Relaxed point defects in Ga2GeI8 (C2/m)

Each is one defect in a periodic cell, named by the atoms that it adds and removes. Nearby atoms may have rearranged, and its site needn't be the most stable one. Unless it was free, the lattice is the bulk crystal's, which may come from another functional.

One interstitial H atom (Ga10Ge5HI40, charge +1), relaxed in r2SCAN+rVV10:
56
Lattice="-7.6155 4.3276 6.8038 -7.3386 -12.9827 -0.063 6.7849 4.3276 13.7966" pbc="T T T"
I -4.831 -4.416 1.622
I -4.929 -8.999 1.676
I -1.317 -2.041 1.669
Ga -2.647 0 2.589
Ga -4.91 -4.335 4.186
I -9.976 -8.662 5.02
I -6.255 -10.917 5.114
I -6.246 -6.4 5.065
I -2.551 -4.323 5.052
I -6.277 -2.301 5.077
I -2.77 0.013 5.154
Ge -7.579 -4.354 6.711
Ge -0.276 -0.011 6.906
H -12.478 -6.579 8.504
I -1.605 -6.6 8.548
I -8.823 -6.497 8.499
I -5.107 -4.258 8.479
I -9.026 -2.352 8.458
I -5.284 -8.659 8.576
I -1.624 -2.024 8.569
I 2.247 -0.031 8.581
I -5.254 0.191 8.556
I -1.517 2.079 8.588
I -5.103 4.44 8.552
Ga -2.912 -8.664 9.4
Ga -10.075 -4.473 9.438
Ga -2.908 0.057 9.461
Ga -5.232 -4.3 11.048
Ga 2.119 -0.031 11.156
Ga -5.181 4.333 11.222
I -6.55 -6.36 11.942
I -10.393 -4.382 11.949
I -2.871 -4.301 11.915
I -6.588 -2.263 11.926
I -6.555 2.284 11.929
I -3.119 -8.656 11.998
I 0.773 -2.085 12.014
I -3.067 0.007 12.024
I 0.789 2.021 12.035
I -2.793 4.294 11.953
Ge -0.728 -8.665 13.558
Ge -7.828 -4.323 13.687
Ge -0.572 -0.022 13.71
I -5.369 -4.337 15.344
I -1.893 -6.599 15.399
I -1.88 -2.092 15.41
I -5.585 -0.012 15.438
I -1.861 2.018 15.444
I -1.856 6.595 15.428
I 1.777 4.297 15.515
Ga -3.215 -0.038 16.281
Ga -5.537 -4.336 17.916
I -6.894 -2.276 18.758
I -3.13 4.309 18.816
I -3.312 -0.046 18.858
I 0.447 6.607 18.851

One interstitial H atom (Ga10Ge5HI40, charge -1), loosely relaxed in r2SCAN+rVV10:
56
Lattice="-7.6155 4.3276 6.8038 -7.3386 -12.9827 -0.063 6.7849 4.3276 13.7966" pbc="T T T"
I -8.589 -10.86 1.637
I -5.029 -8.504 1.751
I -0.98 -1.927 1.901
Ga -2.529 0.032 2.605
Ga -5.075 -4.273 4.178
I -9.863 -8.57 4.867
I 1.182 1.364 4.96
I -6.382 -6.312 5.134
I -2.74 -4.23 5.055
I -6.341 -2.176 5.066
I -2.799 0.061 5.149
I -10.094 -4.262 5.175
Ge -14.746 -8.55 6.806
Ge -7.612 -4.21 6.838
Ge -0.293 -0.454 6.811
I -12.219 -8.216 8.091
I -5.316 -8.691 8.537
I -1.637 -6.589 8.53
I -8.888 -6.239 8.537
I -5.105 -4.324 8.54
I -8.939 -2.164 8.565
I 2.231 -0.06 8.577
I -5.416 -0.023 8.643
I -1.765 2.08 8.553
I -1.805 -2.053 8.82
Ga -2.964 -8.652 9.449
Ga -10.281 -4.221 9.411
Ga -3.044 0.1 9.523
H -5.152 2.469 10.589
Ga -4.772 3.966 10.686
Ga -5.222 -4.298 11.107
Ga 2.102 0.001 11.125
I -2.561 4.493 11.816
I 0.732 2.056 11.93
I -3.022 -8.628 11.995
I -6.552 -6.361 11.951
I -10.453 -4.269 11.972
I -2.88 -4.302 12.027
I -6.575 -2.268 11.983
I 0.746 -2.028 12.051
I -3.182 0.17 12.113
I -7.095 1.593 12.562
Ge -7.923 -4.323 13.654
Ge -0.607 0.067 13.673
I -5.394 -4.361 15.323
I 1.901 0.058 15.41
I 1.938 4.269 15.413
I -1.893 6.607 15.432
I -1.813 -2.008 15.455
I -1.859 2.102 15.473
I -5.481 -0.057 15.584
Ga -3.122 0.023 16.402
Ga -5.478 -4.289 17.893
I -6.851 -2.222 18.69
I -3.179 4.4 18.877
I 0.558 6.649 18.874

One interstitial H atom (Ga10Ge5HI40, atomic moments summing to 0.7 μB), loosely relaxed in r2SCAN+rVV10:
56
Lattice="-7.6155 4.3276 6.8038 -7.3386 -12.9827 -0.063 6.7849 4.3276 13.7966" pbc="T T T"
I -5.344 -8.747 1.546
I -4.797 -4.52 1.598
I -1.326 -2.072 1.686
Ga -2.672 -0.03 2.574
Ga -4.89 -4.398 4.184
I -9.917 -8.678 5.043
I -6.19 -6.464 5.049
I -2.512 -4.35 5.018
I -6.205 -2.335 5.025
I -6.25 -10.87 5.111
I -2.784 0.002 5.146
I -6.287 2.256 5.113
Ge -7.548 -4.385 6.809
Ge -0.291 0.024 6.868
I -8.731 -6.54 8.398
H -12.727 -6.063 8.416
I -8.789 -2.287 8.398
I -5.062 -4.33 8.505
I -1.599 -2.029 8.544
I -5.099 4.434 8.545
I -5.281 -8.665 8.64
I -1.577 -6.609 8.605
I -5.299 0.025 8.58
I 2.228 -0.003 8.552
I -1.604 2.07 8.574
Ga -2.901 -8.679 9.433
Ga -10.111 -4.426 9.401
Ga -2.939 0.017 9.447
Ga -5.232 -4.337 11.077
Ga 2.109 -0.024 11.123
Ga -5.192 4.383 11.138
I -6.57 -6.386 11.948
I -2.869 -4.336 11.95
I -6.572 -2.289 11.944
I -6.551 2.325 11.935
I -3.07 -8.678 12.03
I 0.758 -2.083 11.964
I -3.061 -0.004 12.015
I 0.772 2.017 12.021
I -2.822 4.354 11.96
I -10.331 -4.338 12.08
Ge -7.928 -4.34 13.652
Ge -0.553 -0.04 13.722
Ge 6.696 4.3 13.7
I -1.916 -6.626 15.426
I -5.356 -4.363 15.393
I -1.902 -2.091 15.42
I -5.57 -0.008 15.423
I -1.85 2.01 15.432
I 1.751 4.27 15.503
I -1.834 6.572 15.491
Ga -3.214 -0.03 16.308
Ga -5.478 -4.363 17.939
I -6.848 -2.311 18.786
I -3.142 4.292 18.778
I -3.302 -0.042 18.874

One interstitial Mg atom (Ga10Ge5I40Mg, charge +2), relaxed in r2SCAN+rVV10:
56
Lattice="-7.6155 4.3276 6.8038 -7.3386 -12.9827 -0.063 6.7849 4.3276 13.7966" pbc="T T T"
I -4.779 -4.348 1.597
I -8.664 -10.982 1.709
I -5.026 -8.7 1.748
I -1.322 -2.117 1.751
Ga -2.677 -0.069 2.526
Ga -5.091 -4.387 4.105
I -6.259 -2.203 5.047
I -6.239 -10.904 5.123
I -9.919 -8.671 5.056
I -6.361 -6.39 5.053
I -2.733 -4.193 5.183
I -2.722 0.082 5.189
Ge -7.795 -4.375 6.786
Mg -3.916 -2.106 6.807
Ge -0.04 0.114 6.911
I -8.916 -6.342 8.511
I -5.116 -4.336 8.474
I -8.96 -2.267 8.504
I -5.129 -0.067 8.483
I -5.069 4.268 8.522
I -5.229 -8.565 8.583
I -1.505 -6.547 8.626
I -1.591 -2.059 8.617
I 2.339 0.066 8.572
I -1.487 2.117 8.629
Ga -10.295 -4.307 9.443
Ga -2.875 -8.591 9.475
Ga -2.773 0.115 9.563
Ga -5.158 -4.193 11.13
Ga -5.145 4.359 11.074
Ga 2.111 0.058 11.158
I -6.492 -6.261 11.91
I -2.79 -4.245 11.931
I -6.524 -2.159 11.931
I -3.034 -8.609 12.047
I -10.366 -4.215 11.993
I 0.742 -1.998 11.969
I 0.787 2.101 12.04
I -6.502 2.326 11.995
I -2.798 4.422 11.967
I -3.089 0.069 12.071
Ge -7.812 -4.266 13.717
Ge -0.541 0.034 13.73
I -5.332 -4.317 15.392
I -1.853 -2.035 15.427
I -1.815 6.683 15.432
I -5.543 0.03 15.466
I -1.82 2.057 15.508
I 1.737 4.305 15.534
Ga -3.183 -0.001 16.322
Ga -5.49 -4.332 17.963
I -3.146 4.359 18.819
I -6.834 -2.299 18.882
I -3.396 -0.004 18.911
I 0.483 6.601 18.874
Ge -0.832 8.647 20.584

One interstitial Mg atom (Ga10Ge5I40Mg), relaxed in r2SCAN+rVV10:
56
Lattice="-7.6155 4.3276 6.8038 -7.3386 -12.9827 -0.063 6.7849 4.3276 13.7966" pbc="T T T"
I -8.673 -10.99 1.646
I -5.033 -8.752 1.688
I -4.668 -4.45 1.702
I -1.324 -2.084 1.782
Ga -2.717 -0.055 2.518
Ga -4.959 -4.416 4.176
I -6.103 -11.047 4.958
I -9.988 -8.608 4.958
I -6.291 -2.31 5.019
I -2.824 0.188 5.13
I -6.197 -6.45 5.186
I -10.128 -4.346 5.18
I -2.69 -4.019 5.376
Ge -7.728 -4.434 6.804
Ge -7.592 4.272 6.792
Mg -4.072 -1.897 6.996
Ge -0.247 0.193 7.001
I -1.124 2.48 8.119
I -5.794 -0.146 8.213
I -5.037 4.188 8.407
I -8.916 -6.432 8.497
I -5.076 -4.38 8.535
I -5.174 -8.736 8.579
I -1.521 -6.622 8.569
I -8.916 -2.379 8.572
I 2.227 -0.127 8.571
I -1.876 -1.596 8.696
Ga -2.831 -8.694 9.447
Ga -10.308 -4.396 9.393
Ga -3.45 1.221 9.741
Ga -5.166 4.158 11.004
Ga 2.026 -0.057 11.149
Ga -5.131 -4.247 11.151
I -2.746 4.159 11.784
I -6.477 -6.342 11.893
I -2.763 -4.344 11.938
I -6.509 -2.218 11.948
I 0.638 1.979 11.914
I -6.436 2.117 11.874
I -3.023 -8.71 12.014
I -10.367 -4.365 11.957
I 0.705 -2.122 11.997
I -3.065 -0.221 12.401
Ge -7.829 -4.338 13.653
Ge -0.731 -0.081 13.668
I -5.352 -4.328 15.307
I 1.721 4.239 15.434
I -1.802 6.56 15.371
I -1.771 -2.111 15.632
I -5.575 -0.091 15.63
I -1.852 2.012 15.568
Ga -3.172 -0.065 16.36
Ga -5.549 -4.3 17.875
I -6.895 -2.297 18.845
I 0.456 6.621 18.771
I -3.243 4.319 18.877

One interstitial Mg atom (Ga10Ge5I40Mg, charge +1, atomic moments summing to 0.7 μB), relaxed in r2SCAN+rVV10:
56
Lattice="-7.6155 4.3276 6.8038 -7.3386 -12.9827 -0.063 6.7849 4.3276 13.7966" pbc="T T T"
I -4.785 -4.382 1.647
I -8.693 -10.994 1.674
I -5.056 -8.693 1.718
I -1.334 -2.116 1.737
Ga -2.709 -0.079 2.516
Ga -5.066 -4.404 4.14
I -6.193 -10.986 5.04
I -9.975 -8.652 5.001
I -6.345 -6.409 5.121
I -6.263 -2.238 5.087
I -2.759 0.098 5.146
I -2.729 -4.175 5.247
Ge -7.787 -4.388 6.807
Mg -3.943 -2.096 6.913
Ge -0.115 0.114 6.896
I -1.33 2.27 8.338
I -5.293 -0.116 8.403
I -5.076 4.222 8.442
I -8.956 -6.366 8.501
I -5.132 -4.388 8.518
I -8.946 -2.285 8.546
I -1.586 -2.086 8.528
I -5.27 -8.67 8.575
I -1.566 -6.599 8.588
I 2.28 -0.033 8.568
Ga -2.914 -8.657 9.45
Ga -10.325 -4.317 9.414
Ga -2.805 0.272 9.578
Ga -5.156 4.246 11.01
Ga 2.032 0.009 11.148
Ga -5.172 -4.242 11.158
I -6.529 -6.314 11.912
I -2.8 -4.29 11.946
I -6.534 -2.203 11.949
I -6.483 2.227 11.915
I -2.781 4.306 11.852
I -3.07 -8.665 12.019
I -10.403 -4.268 11.971
I 0.673 -2.043 11.979
I 0.666 2.042 11.976
I -3.109 -0.004 12.27
Ge -7.862 -4.305 13.688
Ge -0.674 -0.01 13.709
I -5.381 -4.332 15.353
I -1.853 6.615 15.396
I -1.864 -2.072 15.524
I 1.709 4.266 15.493
I -5.585 -0.014 15.55
I -1.83 2.037 15.569
Ga -3.205 -0.019 16.352
Ga -5.548 -4.331 17.924
I -6.893 -2.301 18.841
I 0.44 6.597 18.831
I -3.397 0.005 18.948
I -3.238 4.35 18.861
Ge -0.848 8.622 20.579

One interstitial F atom (FGa10Ge5I40, charge -1), loosely relaxed in r2SCAN+rVV10:
56
Lattice="-7.6155 4.3276 6.8038 -7.3386 -12.9827 -0.063 6.7849 4.3276 13.7966" pbc="T T T"
I -8.645 -10.922 1.664
I -4.974 -8.563 1.671
I -1.315 -2.028 1.69
Ga -2.665 0.012 2.573
Ga -4.949 -4.335 4.164
I -9.946 -8.636 5.044
I -6.263 -6.407 5.042
I -2.568 -4.338 4.975
I -6.304 -10.877 5.079
I -6.275 -2.298 5.073
I -2.822 0.036 5.129
Ge -7.561 -4.369 6.814
Ge -0.356 0.065 6.935
I -5.117 -4.639 8.41
I -1.542 -2.164 8.394
I -5.386 0.173 8.402
I -8.962 -6.401 8.485
I -8.815 -2.309 8.528
I -5.122 4.428 8.497
I -5.273 -8.811 8.596
I -1.619 -6.619 8.596
I 2.211 -0.04 8.551
I -1.679 1.825 8.649
Ga -2.89 -8.705 9.42
Ga -10.236 -4.321 9.375
Ga -3.238 -0.531 9.546
F -4.1 -2.221 10.147
Ga -4.945 -3.832 10.901
Ga 2.066 0.005 11.111
Ga -5.267 4.369 11.079
I -6.473 -6.159 11.861
I -10.37 -4.314 11.94
I 0.662 -2.027 11.942
I -6.553 2.293 11.895
I -2.886 4.411 11.917
I -3.04 -8.71 12.002
I -6.632 -2.174 12.035
I 0.758 2.066 11.999
I -2.8 -4.457 12.096
I -3.085 0.16 12.058
Ge -7.804 -4.382 13.556
Ge -0.553 -8.626 13.717
Ge -0.603 0.017 13.674
I -5.343 -4.334 15.37
I -1.877 -2.034 15.441
I 1.939 0.022 15.392
I -1.909 2.067 15.421
I -1.829 6.553 15.424
I -5.595 -0.024 15.468
I 1.773 4.349 15.459
Ga -3.226 0.005 16.316
Ga -5.508 -4.29 17.927
I -6.849 -2.245 18.804
I -3.198 4.285 18.822
I -3.333 0.019 18.88
I 0.473 6.647 18.852

One interstitial F atom (FGa10Ge5I40, charge +1), loosely relaxed in r2SCAN+rVV10:
56
Lattice="-7.6155 4.3276 6.8038 -7.3386 -12.9827 -0.063 6.7849 4.3276 13.7966" pbc="T T T"
I -8.563 -10.904 1.71
I -4.967 -8.858 1.719
I -4.795 -4.36 1.659
I -1.205 -1.995 1.709
Ga -2.574 0.021 2.639
Ga -4.885 -4.284 4.227
I -6.189 -6.343 5.142
I -10.118 -4.373 5.136
I -2.51 -4.248 5.058
I -6.224 -2.225 5.074
I -10.348 -8.684 5.246
I -2.75 0.049 5.199
I -6.279 -10.844 5.42
Ge -7.545 -4.259 6.768
Ge -0.278 -0.052 7.049
I -11.851 -8.592 7.595
I -1.697 -6.588 8.489
I -8.724 -6.323 8.51
I -5.073 -4.247 8.504
I -8.945 -2.262 8.482
I -5.264 0.147 8.597
I -5.371 -8.628 8.745
I -1.63 -2.071 8.699
I 2.226 -0.089 8.684
I -1.476 1.992 8.717
Ga -10.21 -4.353 9.333
Ga -2.956 -8.642 9.431
Ga -2.945 0.001 9.563
F -5.85 4.548 9.55
Ga -5.257 -4.292 11.059
Ga 2.102 -0.069 11.257
Ga -5.366 4.39 11.366
I -2.897 4.38 11.651
I -10.397 -4.311 11.914
I -6.628 -2.25 11.909
I -3.076 -8.64 12.048
I -6.59 -6.348 11.955
I -2.931 -4.301 12.02
I 0.772 -2.121 12.112
I -3.086 0.009 12.118
I 0.77 1.989 12.133
I -6.554 2.244 12.086
Ge -7.973 -4.301 13.546
Ge -0.661 -8.625 13.606
Ge -0.539 -0.048 13.824
I -5.305 -4.348 15.286
I -1.997 6.608 15.334
I -5.543 -0.063 15.458
I -1.86 2.013 15.498
I 1.868 4.345 15.513
I -1.841 -2.117 15.573
Ga -3.199 -0.042 16.367
Ga -5.925 -4.299 17.708
I -7.068 -2.196 18.601
I 0.242 6.596 18.694
I -3.135 4.297 18.872

One interstitial F atom (FGa10Ge5I40, atomic moments summing to 0.7 μB), loosely relaxed in r2SCAN+rVV10:
56
Lattice="-7.6155 4.3276 6.8038 -7.3386 -12.9827 -0.063 6.7849 4.3276 13.7966" pbc="T T T"
I -1.314 -2.076 1.677
I -5.027 -8.563 1.809
Ga -2.674 -0.042 2.555
Ga -5.567 -4.334 4
I -2.993 -4.353 4.732
I -6.305 -10.922 5.046
I -9.898 -8.569 4.983
I -2.783 -0.006 5.127
I -6.253 2.288 5.104
I -10.05 -4.306 5.263
I -6.308 -2.172 5.318
I -6.347 -6.455 5.366
Ge -0.283 0 6.796
Ge -7.612 4.322 6.8
Ge -7.676 -4.293 6.877
I -1.644 -2.08 8.449
I 2.257 0.001 8.46
I -1.609 2.047 8.493
I -5.103 4.365 8.485
I -5.286 -8.698 8.63
I -1.59 -6.597 8.596
I -8.948 -6.325 8.61
I -5.123 -4.315 8.581
I -8.889 -2.259 8.64
I -5.336 0.038 8.587
Ga -2.941 -0.014 9.363
Ga -2.909 -8.661 9.467
Ga -10.289 -4.282 9.5
Ga 2.134 -0.033 11.018
Ga -5.205 -4.318 11.139
Ga -5.231 4.341 11.051
I -2.812 -4.378 11.92
I 0.733 -2.057 11.877
I -3.032 -0.008 11.919
I 0.781 2.006 11.904
I -6.545 2.274 11.929
I -2.857 4.384 11.889
I -3.048 -8.696 12.033
I -6.538 -6.372 12.019
I -10.406 -4.305 12.059
I -6.493 -2.252 12.067
Ge -0.491 -0.027 13.634
Ge -7.863 -4.325 13.721
I -1.839 2.135 15.136
I -1.875 -2.15 15.172
I 1.885 -0.018 15.247
I -1.912 -6.628 15.421
I -5.372 -4.326 15.401
I 1.732 4.233 15.542
I -1.842 6.597 15.468
I -5.188 0.025 15.78
Ga -2.611 0.008 16.505
F -0.694 0.001 17.139
Ga -5.491 -4.297 17.973
I -3.13 4.244 18.708
I -6.847 -2.261 18.856

One interstitial N atom (Ga10Ge5I40N, charge -3), loosely relaxed in r2SCAN+rVV10:
56
Lattice="-7.6155 4.3276 6.8038 -7.3386 -12.9827 -0.063 6.7849 4.3276 13.7966" pbc="T T T"
I -8.531 -10.961 1.648
I -1.195 -2.065 1.658
I -5.03 -8.48 1.858
Ga -2.548 -0.014 2.608
Ga -5.755 -4.265 3.694
I -3.327 -4.348 4.812
I -6.399 -10.872 5.07
I -10.133 -8.843 5.24
I -2.76 -0.064 5.151
I -6.505 -6.489 5.303
I -10.066 -4.582 5.337
I -6.513 -2.173 5.346
Ge -7.643 -4.357 6.83
Ge -0.234 -0.022 6.933
I 2.241 -0.142 8.405
I -5.186 4.385 8.435
I -5.337 -8.474 8.543
I -1.665 -2.078 8.451
I -5.325 0.064 8.452
I -1.62 2.029 8.514
I -1.61 -6.517 8.592
I -8.975 -6.406 8.747
I -5.078 -4.276 8.656
I -8.944 -2.24 8.654
Ga -2.997 -0.017 9.434
Ga -3 -8.57 9.458
Ga -10.27 -4.291 9.47
Ga -5.4 4.375 11.005
Ga 2.047 -0.16 11.063
Ga -5.237 -4.346 11.189
I 0.902 2.011 11.658
I 0.78 -2.214 11.843
I -2.997 -0.043 11.916
I -6.681 2.267 11.863
I -3.065 4.305 11.868
I -3.127 -8.614 12.03
I -6.6 -6.392 12.083
I -10.452 -4.298 12.058
I -2.889 -4.342 12.085
I -6.57 -2.274 12.08
Ge -7.987 -4.327 13.726
Ge 6.748 4.313 13.763
Ge -0.438 0.45 14.612
I -1.248 3.169 14.8
I 2.292 0.324 14.996
I -5.479 -4.35 15.425
I -4.25 0.292 15.446
I 1.91 4.309 15.537
I -2.036 6.646 15.459
I -1.929 -2.979 15.73
N -0.549 0.132 16.47
Ga -2.223 -0.642 16.762
Ga -5.617 -4.384 17.985
I -3.115 4.072 18.504
I -6.862 -2.24 18.77
I 0.325 6.542 18.807

One interstitial N atom (Ga10Ge5I40N, charge -1), loosely relaxed in r2SCAN+rVV10:
56
Lattice="-7.6155 4.3276 6.8038 -7.3386 -12.9827 -0.063 6.7849 4.3276 13.7966" pbc="T T T"
Ge -7.354 -12.939 0.003
I -4.98 -8.576 1.599
I -4.815 -4.325 1.592
I -1.382 -1.99 1.699
Ga -2.763 0.039 2.597
Ga -4.953 -4.339 4.148
I -6.288 -10.729 4.929
I -9.992 -8.63 4.97
I -6.288 -6.393 5.039
I -2.599 -4.315 5.015
I -6.295 -2.303 5.061
I -2.895 0.025 5.124
Ge -7.627 -4.351 6.745
Ge -0.462 0.056 7.227
I -5.342 -8.648 8.542
I -8.994 -6.387 8.469
I -5.171 -4.391 8.509
I -8.879 -2.278 8.472
N -1.447 -0.883 8.544
I -5.215 4.322 8.519
I -1.642 -6.569 8.558
I -1.499 -2.923 8.625
I -5.179 -0.108 8.582
I 2.368 0.024 8.58
I -1.673 2.377 8.595
Ga -10.267 -4.301 9.341
Ga -3.001 -8.617 9.447
Ga -2.795 0.142 9.389
Ga -5.305 -4.331 11.07
Ga 2.192 -0.011 11.106
Ga -5.403 4.426 11.142
I -6.71 -6.357 11.92
I -10.404 -4.276 11.909
I -6.581 -2.234 11.923
I 0.806 -2.057 11.931
I -2.986 4.379 11.936
I -3.121 -8.638 11.995
I -3.004 -0.072 11.972
I 0.785 2.016 11.964
I -6.635 2.323 11.972
I -3.008 -4.431 12.079
Ge -7.922 -4.283 13.629
Ge -0.548 -0.033 13.611
I -1.947 -6.58 15.434
I -5.45 -4.272 15.371
I -1.825 -2.1 15.392
I -5.488 0.05 15.429
I -1.793 2.031 15.379
I 1.691 4.36 15.422
I -1.891 6.679 15.415
Ga -3.123 -0.022 16.247
Ga -5.58 -4.279 17.947
I -6.887 -2.214 18.821
I -3.283 -0.009 18.828
I -3.091 4.336 18.871
I 0.432 6.652 18.884

One interstitial N atom (Ga10Ge5I40N, charge +1), loosely relaxed in r2SCAN+rVV10:
56
Lattice="-7.6155 4.3276 6.8038 -7.3386 -12.9827 -0.063 6.7849 4.3276 13.7966" pbc="T T T"
Ge 0.244 0.136 0.583
I -4.816 -4.354 1.625
I -4.931 -8.785 1.71
I -1.454 -2.016 1.706
Ga -2.837 -0.053 2.694
Ga -4.939 -4.341 4.188
I -9.805 -8.541 4.818
I -6.469 -10.995 5.001
I -6.237 -6.397 5.095
I -10.073 -4.328 5.136
I -2.587 -4.325 5.066
I -6.289 -2.292 5.087
I -2.843 0.012 5.245
I -6.121 2.436 5.452
Ge -7.535 -4.301 6.767
Ge -0.227 -0.09 6.872
I -11.515 -8.244 7.71
I -5.06 -4.279 8.526
I -8.905 -2.33 8.542
I 2.269 -0.076 8.517
I -5.249 -8.692 8.609
I -1.577 -6.633 8.57
I -8.694 -6.408 8.588
I -1.618 -2.08 8.611
I -5.243 0.145 8.624
I -1.396 1.967 8.59
N -5.969 4.7 8.704
Ga -10.196 -4.395 9.416
Ga -2.898 -8.68 9.521
Ga -2.871 0.015 9.49
Ga -5.735 4.256 10.613
Ga -5.199 -4.304 11.101
Ga 2.129 -0.018 11.106
I -3.315 4.203 11.392
I -6.786 2.189 11.788
I -6.473 -6.391 11.992
I -10.4 -4.445 11.978
I -2.834 -4.292 11.972
I -6.561 -2.278 11.994
I 0.774 -2.044 12.026
I -3.06 0.026 12.049
I 0.83 2.047 12.013
I -2.906 -8.699 12.063
Ge -7.932 -4.356 13.652
Ge -0.539 0.012 13.706
I -5.421 -4.361 15.445
I -1.847 -2.048 15.435
I -1.91 2.035 15.431
I -2.044 -6.637 15.454
I -1.837 6.579 15.472
I -5.606 -0.107 15.61
I 1.589 4.346 15.667
Ga -3.192 -0.023 16.35
Ga -5.516 -4.237 17.979
I -3.125 4.297 18.787
I -6.968 -2.303 18.994

One interstitial N atom (Ga10Ge5I40N, charge -2, atomic moments summing to 0.7 μB), loosely relaxed in r2SCAN+rVV10:
56
Lattice="-7.6155 4.3276 6.8038 -7.3386 -12.9827 -0.063 6.7849 4.3276 13.7966" pbc="T T T"
I -8.557 -10.964 1.663
I -1.205 -2.086 1.677
I -5.018 -8.458 1.851
Ga -2.542 -0.034 2.611
Ga -5.797 -4.375 3.806
I -3.317 -4.435 4.715
I -6.398 -10.893 5.065
I -2.788 -0.133 5.143
I -10.12 -8.853 5.219
I -6.539 -6.535 5.311
I -10.09 -4.576 5.325
I -6.51 -2.21 5.275
Ge -7.683 -4.369 6.866
Ge -0.242 -0.041 6.917
I 2.237 -0.096 8.421
I -5.179 4.374 8.44
I -5.335 -8.561 8.541
I -1.618 -2.104 8.479
I -5.282 0.008 8.474
I -1.611 2.008 8.489
I -1.626 -6.541 8.604
I -5.088 -4.299 8.621
I -8.934 -2.228 8.616
I -8.968 -6.377 8.716
Ga -3.002 -8.587 9.461
Ga -10.266 -4.268 9.48
Ga -2.95 -0.044 9.452
Ga -5.382 4.37 11.008
Ga 2.031 -0.15 11.063
Ga -5.224 -4.319 11.161
I 0.829 2.005 11.67
I -3.01 4.389 11.796
I 0.779 -2.19 11.897
I -2.96 -0.024 11.943
I -6.604 2.246 11.878
I -3.133 -8.66 12.022
I -2.876 -4.334 12.048
I -6.545 -2.243 12.049
I -6.593 -6.367 12.051
I -10.438 -4.286 12.056
Ge -7.948 -4.297 13.701
Ge 6.753 4.313 13.762
Ge -0.358 0.647 14.755
I -1.364 3.049 14.848
I 2.253 0.423 14.991
I -5.458 -4.308 15.421
I -1.976 6.661 15.44
I -4.342 0.264 15.453
I 1.925 4.407 15.504
I -1.887 -2.944 15.696
N -0.611 0.167 16.536
Ga -2.316 -0.657 16.738
Ga -5.61 -4.379 17.979
I -3.129 4.137 18.52
I -6.875 -2.252 18.79
I 0.34 6.546 18.821

One interstitial N atom (Ga10Ge5I40N, atomic moments summing to 0.7 μB), loosely relaxed in r2SCAN+rVV10:
56
Lattice="-7.6155 4.3276 6.8038 -7.3386 -12.9827 -0.063 6.7849 4.3276 13.7966" pbc="T T T"
Ge -0.034 0.017 0.037
I -5.048 -8.67 1.665
I -1.363 -2.029 1.704
Ga -2.693 0.025 2.622
Ga -5.013 -4.379 4.149
I -6.324 -10.816 5.048
I -9.984 -8.639 4.979
I -6.354 -6.419 5.032
I -2.63 -4.411 4.957
I -6.32 -2.317 5.043
I -2.813 0.015 5.167
Ge -7.691 -4.358 6.739
Ge -0.334 0.136 7.232
I -1.609 -2.787 8.407
I -9.014 -6.396 8.481
I -5.222 -4.42 8.483
I -8.959 -2.293 8.462
I -5.077 -0.074 8.531
I 2.252 0.128 8.547
I -5.3 -8.611 8.578
I -1.586 -6.584 8.581
N -1.274 -0.819 8.62
I -1.508 2.407 8.56
I -5.199 4.243 8.566
Ga -10.311 -4.328 9.365
Ga -2.72 0.219 9.355
Ga -2.948 -8.62 9.458
Ga -5.29 -4.323 11.045
Ga 2.094 0.038 11.131
Ga -5.358 4.387 11.145
I -10.419 -4.326 11.933
I -6.567 -2.235 11.907
I 0.733 -2.03 11.89
I -3.009 -0.008 11.902
I -3.081 -8.625 12.019
I -6.635 -6.365 11.952
I -2.943 -4.352 11.958
I 0.766 2.086 12.008
I -2.961 4.335 11.95
I -6.703 2.369 12.091
Ge -7.902 -4.298 13.627
Ge -0.581 0.005 13.657
I -1.907 -6.584 15.44
I -5.419 -4.295 15.371
I -1.868 -2.076 15.363
I -5.516 0.019 15.377
I 1.915 -0.038 15.377
I -1.848 2.046 15.396
I -1.874 6.653 15.426
I 1.742 4.355 15.507
Ga -3.173 -0.021 16.256
Ga -5.569 -4.299 17.944
I -3.363 -0.01 18.826
I -3.15 4.339 18.766
I -6.87 -2.244 18.852
I 0.446 6.632 18.892

One interstitial Co atom (CoGa10Ge5I40, charge +3, atomic moments summing to 3.5 μB), relaxed in r2SCAN+rVV10:
56
Lattice="-7.6155 4.3276 6.8038 -7.3386 -12.9827 -0.063 6.7849 4.3276 13.7966" pbc="T T T"
I -4.818 -4.34 1.619
I -8.684 -11.037 1.704
I -1.35 -2.124 1.709
I -5.096 -8.699 1.776
Ga -2.717 -0.108 2.575
Ga -5.143 -4.37 4.134
I -9.961 -8.725 4.97
I -6.272 -10.952 5.112
I -6.432 -6.37 5.07
I -6.223 -2.175 5.123
I -2.808 -4.115 5.24
I -2.764 -0.015 5.223
Ge -7.86 -4.34 6.774
Co -3.957 -2.143 6.835
Ge -0.048 0.056 6.901
I -5.144 -4.269 8.442
I -5.096 -0.166 8.43
I -8.985 -6.317 8.493
I -9.021 -2.237 8.504
I -5.119 4.236 8.476
I -5.289 -8.536 8.631
I -1.527 -6.549 8.606
I -1.693 -2.1 8.551
I 2.329 0.061 8.564
I -1.476 2.092 8.597
Ga -10.351 -4.277 9.432
Ga -2.918 -8.584 9.468
Ga -2.764 0.096 9.544
Ga -5.183 4.315 11.042
Ga -5.193 -4.171 11.089
Ga 2.097 0.049 11.156
I -6.56 -6.229 11.893
I -2.825 -4.253 11.899
I -2.825 4.423 11.895
I -3.056 -8.624 12.047
I -10.411 -4.185 11.996
I -6.562 -2.158 11.951
I 0.702 -1.995 11.951
I -6.51 2.274 11.965
I -3.086 0.063 12.059
I 0.782 2.091 12.062
Ge -7.872 -4.249 13.686
Ge -0.558 0.023 13.736
Ge 6.748 4.291 13.772
I -5.408 -4.31 15.351
I -1.898 -2.043 15.402
I -1.854 6.702 15.383
I -5.588 0.02 15.479
I -1.83 2.041 15.517
I 1.698 4.304 15.568
Ga -3.217 -0.006 16.316
Ga -5.547 -4.351 17.928
I -3.146 4.339 18.794
I -6.884 -2.327 18.887
I -3.452 -0.015 18.906
I 0.407 6.595 18.857
